Relaxed surfaces of CsSr3AuCu11O16 (C2/m)

Miller indices refer to the conventional cell with roughly a = 7.6 Å, b = 22.0 Å, c = 6.7 Å, beta = 124.6°. A slab's termination, or an adsorbate's site, needn't be the most stable one. Unless it was free, the lattice is the bulk crystal's, which may come from another functional.

A (20-1) slab (4 Au, 4 Cs, 44 Cu, 64 O and 12 Sr atoms, net moment 1.2 μB), relaxed in r2SCAN with the first 60 atoms held:
128
Lattice="10.9531 0 0 5.4765 10.9933 0 0 0 31.6947" pbc="T T F"
O 9.375 1.506 13.506
O 14.852 9.487 13.506
O 1.306 1.429 13.72
O 6.782 9.564 13.72
Cu 10.856 2.741 13.779
O 9.498 4.138 13.832
O 4.021 6.856 13.832
Cu 5.379 8.252 13.779
Cu 2.616 0 13.933
Au 8.093 0 13.933
Cu 2.616 2.786 13.933
Cu 8.093 2.869 13.933
O 12.188 4.127 13.879
Cu 5.355 5.497 13.933
Cu 10.831 5.497 13.933
O 6.712 6.866 13.879
Cu 13.57 8.124 13.933
Cu 8.093 8.208 13.933
O 3.998 4.127 13.987
O 6.688 4.138 14.034
O 9.474 6.866 13.987
O 12.165 6.856 14.034
O 3.927 1.429 14.146
Cu 5.33 2.741 14.087
Cu 10.807 8.252 14.087
O 9.404 9.564 14.146
O 6.811 1.506 14.36
O 12.287 9.487 14.36
Sr 5.314 0 15.847
Cs 10.791 0 15.847
Sr 8.052 5.497 15.847
Sr 13.529 5.497 15.847
O 3.817 1.506 17.334
O 9.294 9.487 17.334
O 6.701 1.429 17.549
O 12.178 9.564 17.549
Cu 5.298 2.741 17.608
Cu 10.775 8.252 17.608
O 3.94 4.138 17.661
O 6.631 4.127 17.708
O 9.417 6.856 17.661
O 12.107 6.866 17.708
Au 2.535 0 17.762
Cu 8.012 0 17.762
Cu 8.012 2.786 17.762
Cu 2.535 2.869 17.762
O 9.393 4.127 17.816
Cu 5.274 5.497 17.762
Cu 10.75 5.497 17.762
O 3.916 6.866 17.816
Cu 8.012 8.124 17.762
Cu 13.488 8.208 17.762
Cu 10.725 2.741 17.916
O 12.083 4.138 17.863
O 6.607 6.856 17.863
Cu 5.249 8.252 17.916
O 9.323 1.429 17.975
O 14.799 9.564 17.975
O 1.253 1.506 18.189
O 6.73 9.487 18.189
Cs 10.73 0 7.824
O 3.936 1.614 9.574
O 9.412 9.38 9.574
Au 2.739 0 9.846
Cu 8.086 0 10.036
O 1.352 1.485 10.034
O 6.915 1.529 9.988
Cu 2.645 2.938 10.031
Cu 8.121 8.055 10.031
O 6.828 9.509 10.034
O 12.392 9.464 9.988
Cu 5.411 2.666 10.111
Cu 10.887 8.327 10.111
O 9.437 1.45 10.162
Cu 8.172 2.851 10.225
Cu 13.648 8.142 10.225
O 14.913 9.543 10.162
Cu 10.869 2.728 10.338
Cu 5.407 5.486 10.292
Cu 10.883 5.507 10.292
Cu 5.393 8.266 10.338
O 4.153 4.049 10.375
O 6.697 3.995 10.45
O 9.63 6.944 10.375
O 12.174 6.999 10.45
O 9.559 4.066 10.519
O 12.164 4.096 10.48
O 4.082 6.927 10.519
O 6.687 6.898 10.48
Cs 5.324 0 11.935
Sr 10.896 0 11.915
Sr 8.135 5.535 12.028
Sr 13.611 5.458 12.028
Sr 8.006 5.483 19.459
Sr 13.483 5.51 19.459
Cs 5.313 0 19.779
Sr 10.678 0 19.779
O 9.28 1.513 21.377
O 12.071 4.137 21.418
O 9.323 4.165 21.43
Cu 5.219 5.472 21.371
Cu 10.695 5.521 21.371
O 3.846 6.829 21.43
O 6.594 6.857 21.418
O 14.756 9.481 21.377
O 1.136 1.415 21.457
Cu 2.47 2.722 21.502
Cu 10.705 2.741 21.479
O 3.837 4.079 21.469
O 9.313 6.914 21.469
Cu 5.228 8.252 21.479
Cu 7.947 8.271 21.502
O 6.612 9.578 21.457
Cu 7.933 2.801 21.603
O 6.558 4.112 21.639
O 12.035 6.881 21.639
Cu 13.409 8.193 21.603
Cu 2.357 0 21.875
Cu 5.184 2.755 21.957
Cu 10.66 8.238 21.957
Au 8.046 0 22.07
O 3.73 1.436 22.205
O 9.206 9.557 22.205
O 6.647 1.585 22.49
O 12.123 9.408 22.49
Sr 13.447 5.439 22.874
Sr 7.971 5.554 22.874
Sr 5.141 0 23.423

A (20-1) slab (4 Au, 4 Cs, 44 Cu, 64 O and 12 Sr atoms, net moment 2.6 μB), relaxed in r2SCAN with the first 58 atoms held:
128
Lattice="10.9531 0 0 5.4765 10.9933 0 0 0 30.2078" pbc="T T F"
O 1.306 1.429 12.233
O 6.782 9.564 12.233
Cu 10.856 2.741 12.292
O 9.498 4.138 12.345
O 4.021 6.856 12.345
Cu 5.379 8.252 12.292
Cu 2.616 0 12.446
Au 8.093 0 12.446
Cu 2.616 2.786 12.446
Cu 8.093 2.869 12.446
O 12.188 4.127 12.392
Cu 5.355 5.497 12.446
Cu 10.831 5.497 12.446
O 6.712 6.866 12.392
Cu 13.57 8.124 12.446
Cu 8.093 8.208 12.446
O 3.998 4.127 12.5
O 6.688 4.138 12.547
O 9.474 6.866 12.5
O 12.165 6.856 12.547
Cu 5.33 2.741 12.6
Cu 10.807 8.252 12.6
O 3.927 1.429 12.659
O 9.404 9.564 12.659
O 6.811 1.506 12.874
O 12.287 9.487 12.874
Sr 5.314 0 14.36
Cs 10.791 0 14.36
Sr 8.052 5.497 14.36
Sr 13.529 5.497 14.36
O 3.817 1.506 15.847
O 9.294 9.487 15.847
O 6.701 1.429 16.062
Cu 5.298 2.741 16.121
Cu 10.775 8.252 16.121
O 12.178 9.564 16.062
O 3.94 4.138 16.174
O 6.631 4.127 16.221
O 9.417 6.856 16.174
O 12.107 6.866 16.221
Au 2.535 0 16.275
Cu 8.012 0 16.275
Cu 8.012 2.786 16.275
Cu 2.535 2.869 16.275
O 9.393 4.127 16.329
Cu 5.274 5.497 16.275
Cu 10.75 5.497 16.275
O 3.916 6.866 16.329
Cu 8.012 8.124 16.275
Cu 13.488 8.208 16.275
Cu 10.725 2.741 16.429
O 12.083 4.138 16.376
O 6.607 6.856 16.376
Cu 5.249 8.252 16.429
O 9.323 1.429 16.488
O 14.799 9.564 16.488
O 1.253 1.506 16.702
O 6.73 9.487 16.702
O 3.902 1.621 8.125
O 9.379 9.372 8.125
Au 2.693 0 8.371
Cu 8.153 0 8.443
O 6.937 1.524 8.487
O 12.413 9.469 8.487
Cu 5.424 2.665 8.587
Cu 2.658 2.944 8.594
Cu 8.135 8.049 8.594
Cu 10.901 8.328 8.587
O 9.426 1.478 8.705
Cu 8.171 2.85 8.71
Cu 5.414 5.487 8.744
Cu 10.891 5.506 8.744
Cu 13.648 8.143 8.71
O 14.903 9.515 8.705
O 1.407 1.52 8.811
Cu 10.874 2.703 8.779
Cu 5.398 8.291 8.779
O 6.884 9.473 8.811
O 6.71 4.004 8.94
O 4.154 4.058 8.856
O 9.63 6.935 8.856
O 12.186 6.989 8.94
O 9.579 4.05 8.984
O 12.159 4.084 8.966
O 4.102 6.944 8.984
O 6.682 6.91 8.966
Cs 5.341 0 10.417
Sr 10.886 0 10.389
Sr 8.138 5.517 10.527
Sr 13.615 5.476 10.527
O 9.378 1.5 11.987
O 14.855 9.494 11.987
Sr 8.003 5.474 17.984
Sr 13.479 5.52 17.984
Cs 5.309 0 18.256
Sr 10.676 0 18.253
Cu 10.734 2.777 19.947
O 9.343 4.165 19.917
O 12.11 4.152 19.893
Cu 5.24 5.472 19.862
Cu 10.717 5.522 19.862
O 3.867 6.828 19.917
O 6.633 6.841 19.893
Cu 5.258 8.216 19.947
O 1.14 1.406 20.023
O 9.345 1.495 20.036
Cu 2.487 2.733 20.015
O 3.857 4.086 19.973
O 9.334 6.907 19.973
Cu 7.964 8.261 20.015
O 14.822 9.498 20.036
O 6.617 9.588 20.023
Cu 7.966 2.799 20.143
O 6.591 4.116 20.086
O 12.068 6.877 20.086
Cu 13.443 8.195 20.143
Cu 2.457 0 20.269
Cu 5.206 2.777 20.424
Cu 10.682 8.217 20.424
Au 7.955 0 20.512
O 3.773 1.439 20.648
O 9.249 9.555 20.648
O 6.626 1.614 20.995
O 12.102 9.38 20.995
Sr 7.987 5.543 21.413
Sr 13.463 5.451 21.413
Sr 5.139 0 21.934
Cs 10.815 0 22.259

A (110) slab (4 Au, 4 Cs, 44 Cu, 64 O and 12 Sr atoms), relaxed in r2SCAN with the first 54 atoms held:
128
Lattice="12.2819 0 0 4.9564 12.5548 0 0 0 27.693" pbc="T T F"
Cu 6.177 3.562 11.673
O 7.969 4.25 11.682
Cu 8.656 9.839 11.673
O 10.447 10.527 11.682
Cu 12.431 3.633 11.812
Cu 14.909 9.91 11.812
O 4.416 2.952 12.014
O 6.894 9.229 12.014
O 6.826 1.91 12.404
O 9.304 8.187 12.404
Cu 2.605 2.548 12.453
Au 8.746 2.548 12.453
O 10.665 3.186 12.501
Sr 3.844 5.686 12.453
Sr 9.985 5.686 12.453
Cu 5.083 8.825 12.453
Au 11.224 8.825 12.453
O 13.144 9.463 12.501
Sr 6.322 11.964 12.453
Sr 12.463 11.964 12.453
O 13.076 2.144 12.891
O 15.554 8.421 12.891
Cu 5.06 1.463 13.094
Cu 7.538 7.74 13.094
O 9.522 0.845 13.224
Cu 11.314 1.534 13.233
O 12 7.123 13.224
Cu 13.792 7.811 13.233
O 3.225 1.068 13.523
O 5.703 7.346 13.523
O 8.087 6.245 14.17
O 10.565 12.523 14.17
O 11.823 0.027 14.265
O 14.301 6.305 14.265
Cu 12.445 5.803 14.585
Cu 14.924 12.08 14.585
Cu 6.288 5.925 14.685
Cu 8.767 12.202 14.685
O 10.645 5.235 14.947
O 13.124 11.513 14.947
O 4.472 5.452 15.117
O 6.95 11.73 15.117
Sr 1.402 1.802 15.443
Cs 7.543 1.802 15.443
Cu 2.641 4.94 15.443
Cu 8.782 4.94 15.443
Sr 3.88 8.079 15.443
Cs 10.021 8.079 15.443
Cu 5.119 11.218 15.443
Cu 11.26 11.218 15.443
O 13.092 4.429 15.768
O 15.57 10.706 15.768
O 6.918 4.646 15.938
O 9.396 10.923 15.938
Cs 9.967 3.588 8.451
Cs 12.445 9.866 8.451
O 7.953 1.753 8.714
O 10.432 8.03 8.714
O 1.809 1.96 9.023
O 4.287 8.238 9.023
Cu 6.282 1.304 9.098
Cu 8.76 7.581 9.098
Cu 12.414 1.353 9.271
Cu 14.892 7.63 9.271
O 10.655 0.788 9.426
O 13.133 7.066 9.426
O 4.482 0.926 9.46
O 6.96 7.203 9.46
Cu 2.595 0.369 9.649
Sr 3.646 3.348 9.646
Cu 5.073 6.646 9.649
Sr 6.124 9.626 9.646
Cu 8.74 0.375 9.681
Cu 11.218 6.653 9.68
O 3.232 5.923 9.951
O 9.374 6.02 10.028
O 5.71 12.2 9.951
O 11.852 12.297 10.028
Cu 7.536 5.604 10.38
Cu 13.688 5.567 10.388
Cu 16.166 11.844 10.388
Cu 10.015 11.882 10.38
O 5.685 5.077 10.605
O 8.163 11.354 10.605
O 11.908 5.119 10.703
O 14.386 11.396 10.703
O 1.983 4.118 11.489
O 4.461 10.396 11.489
Cu 11.26 3.977 16.227
Cu 13.739 10.254 16.227
Cu 5.114 4.124 16.386
Cu 7.592 10.401 16.386
O 3.277 3.502 16.52
O 5.756 9.779 16.52
O 9.457 3.698 16.758
O 11.935 9.976 16.758
O 11.774 2.557 17.415
O 14.252 8.834 17.415
Cu 9.929 2.11 17.752
Cu 3.773 2.152 17.759
Cu 6.251 8.43 17.759
Cu 12.408 8.388 17.752
O 5.518 2.993 17.941
O 7.996 9.271 17.941
O 1.93 1.638 17.962
O 4.408 7.915 17.962
Sr 13.776 4.252 18.232
Sr 16.254 10.53 18.232
Cu 12.379 0.962 18.299
Cu 14.857 7.239 18.299
O 10.498 0.386 18.417
Sr 7.737 4.398 18.382
O 12.976 6.663 18.417
Sr 10.215 10.675 18.382
O 4.359 0.513 18.612
O 6.837 6.791 18.612
Au 6.303 1.228 18.666
O 8.195 1.944 18.682
Au 8.781 7.505 18.666
O 10.673 8.222 18.682
Cu 2.521 0.01 18.814
Cu 4.999 6.287 18.814
O 3.323 5.665 18.974
Cu 11.264 6.274 18.979
O 5.802 11.942 18.974
Cu 13.743 12.551 18.979
O 9.54 5.793 19.346
O 12.018 12.071 19.346

A (11-1) slab (4 Au, 4 Cs, 44 Cu, 64 O and 12 Sr atoms), relaxed in r2SCAN with the first 54 atoms held:
128
Lattice="12.2819 0 0 -4.8116 12.3257 0 0 0 28.0197" pbc="T T F"
O 6.749 2.558 11.988
O 4.343 8.721 11.988
Cs 0 0 12.274
Sr 6.141 0 12.274
Au -1.203 3.081 12.274
Cu 4.938 3.081 12.274
Cs -2.406 6.163 12.274
Sr 3.735 6.163 12.274
Au -3.609 9.244 12.274
Cu 2.532 9.244 12.274
O 3.127 3.605 12.56
O 0.721 9.767 12.56
O 9.159 3.189 12.905
O 6.753 9.352 12.905
Cu 1.365 4.084 13.069
Cu -1.04 10.247 13.069
Cu 7.393 3.966 13.172
Cu 4.988 10.129 13.172
O 5.559 4.478 13.45
O 3.153 10.641 13.45
O -0.426 4.241 13.739
O -2.832 10.404 13.739
O 1.874 5.45 14.281
O -0.531 11.613 14.281
O 7.942 5.372 14.361
O 5.537 11.534 14.361
Cu 6.144 5.949 14.548
Cu 3.738 12.112 14.548
Cu 0.019 5.881 14.69
Cu -2.387 12.044 14.69
O 6.733 0.32 14.902
O 4.327 6.483 14.902
O 0.625 0.207 15.153
O -1.781 6.37 15.153
Cu 4.902 0.76 15.319
Cu 11.043 0.76 15.319
Sr 3.699 3.841 15.319
Sr 9.84 3.841 15.319
Cu 2.496 6.923 15.319
Cu 8.637 6.923 15.319
Sr 1.293 10.004 15.319
Sr 7.434 10.004 15.319
O 9.179 1.312 15.485
O 6.773 7.475 15.485
O 3.071 1.2 15.737
O 0.665 7.363 15.737
Cu 7.379 1.801 15.948
Cu 4.973 7.964 15.948
Cu 1.254 1.733 16.091
Cu -1.151 7.896 16.091
O -0.544 2.311 16.277
O -2.95 8.474 16.277
O 5.524 2.233 16.358
O 3.118 8.395 16.358
O 10.464 3.997 8.349
O 8.058 10.16 8.349
O 4.284 3.735 8.678
Cu 8.768 4.434 8.72
O 1.878 9.898 8.678
Cu 6.362 10.597 8.72
Cu 0.196 10.516 8.85
Cu 2.602 4.353 8.85
O 0.807 4.89 8.963
O -1.599 11.053 8.963
Cu -1.102 5.566 9.059
Cu -3.508 11.729 9.059
O 11.705 0.045 9.246
Sr -0.1 2.529 9.176
O 6.978 4.714 9.211
O 9.299 6.208 9.246
Sr -2.506 8.692 9.176
O 4.572 10.877 9.211
Sr 6.073 2.344 9.435
Cu 5.051 5.29 9.364
Sr 3.667 8.507 9.435
Cu 2.645 11.453 9.364
O 3.208 5.947 9.749
O 0.803 12.11 9.749
Cu 3.753 0.27 9.946
Cu 9.906 0.283 9.887
O 1.989 1.012 9.901
Cu 1.347 6.433 9.946
Cu 7.5 6.446 9.887
O -0.416 7.175 9.901
O 8.059 0.738 10.207
O 5.653 6.901 10.207
O 10.311 1.966 10.783
O 7.905 8.128 10.783
O 4.295 1.625 11.2
O 1.889 7.788 11.2
Cu 2.48 2.266 11.283
Cu 0.074 8.429 11.283
Cu 8.518 2.09 11.459
Cu 6.112 8.253 11.459
O 0.702 3.017 11.595
O -1.703 9.179 11.595
O 7.857 3.385 16.979
O 5.452 9.548 16.978
O 1.823 3.213 17.219
O -0.583 9.376 17.219
Cu 0.002 3.761 17.378
Cu -2.404 9.924 17.378
Cu 6.066 3.69 17.481
Cu 3.66 9.852 17.481
O 10.494 4.412 17.719
O 8.088 10.575 17.719
O 4.246 4.086 17.879
O 1.84 10.249 17.879
Sr 3.81 1.564 18.122
Sr 1.405 7.726 18.122
Cu 2.454 4.767 18.206
Au 8.585 4.839 18.221
Cu 0.049 10.93 18.206
Au 6.179 11.002 18.221
O 0.604 5.326 18.389
O -1.802 11.488 18.389
Cu 4.888 5.759 18.634
Cu 2.482 11.922 18.634
O 6.627 5.064 18.725
O 4.222 11.227 18.725
O 5.627 0.186 18.889
Cu -1.104 5.72 18.938
O 3.222 6.349 18.889
Cu -3.51 11.883 18.938
Cs 9.857 1.831 19.256
Cs 7.452 7.994 19.256
O 9.493 6.131 19.458
O 7.087 12.294 19.458
